Relaxed structures: F-43m GaAs(110) on P4mm BaTiO3(110)

1 cell of GaAs(110) on 1 of BaTiO3(110), with [1-10] along [001]; the film is strained by +1.1% and −0.5% in the plane and +0.1% along its normal. The learned potential PET-MAD placed the film on the substrate, for up to three pairs of terminations. DFT then relaxed up to 6 Å on each side of the interface, with the rest of the substrate held and the rest of the film rigid, and the same atoms of each slab alone.

The slab of P4mm BaTiO3(110) alone (7 Ba, 21 O and 7 Ti atoms), relaxed in r2SCAN+rVV10:
35
Lattice="4.0379 0 0 0 5.6231 0 0 0 33.6" pbc="T T F"
O 1.973 1.396 7.183
Ba 4.036 5.618 8.204
Ti 2.059 2.592 8.447
O 3.964 2.929 8.366
O 1.956 4.353 9.69
O 1.985 1.456 9.854
Ba 0.016 2.79 11.203
Ti 2.103 5.542 11.16
O 3.947 5.612 11.158
O 1.974 1.406 12.586
O 1.974 4.217 12.586
Ba 0.013 0 13.991
Ti 2.087 2.812 13.991
O 3.953 2.812 13.991
O 1.974 1.406 15.397
O 1.974 4.217 15.397
Ti 2.087 0 16.803
O 3.953 0 16.803
Ba 0.013 2.812 16.803
O 1.974 1.406 18.209
O 1.974 4.217 18.209
Ba 0.013 0 19.615
Ti 2.087 2.812 19.615
O 3.953 2.812 19.615
O 1.968 1.452 20.995
O 1.977 4.246 21.055
O 3.948 0.039 22.449
Ba 0.006 2.83 22.408
Ti 2.098 5.576 22.443
O 1.982 1.51 23.742
O 1.963 4.407 23.926
Ti 2.037 2.636 25.158
O 3.973 2.967 25.225
Ba 4.027 0.044 25.381
O 1.978 1.429 26.409
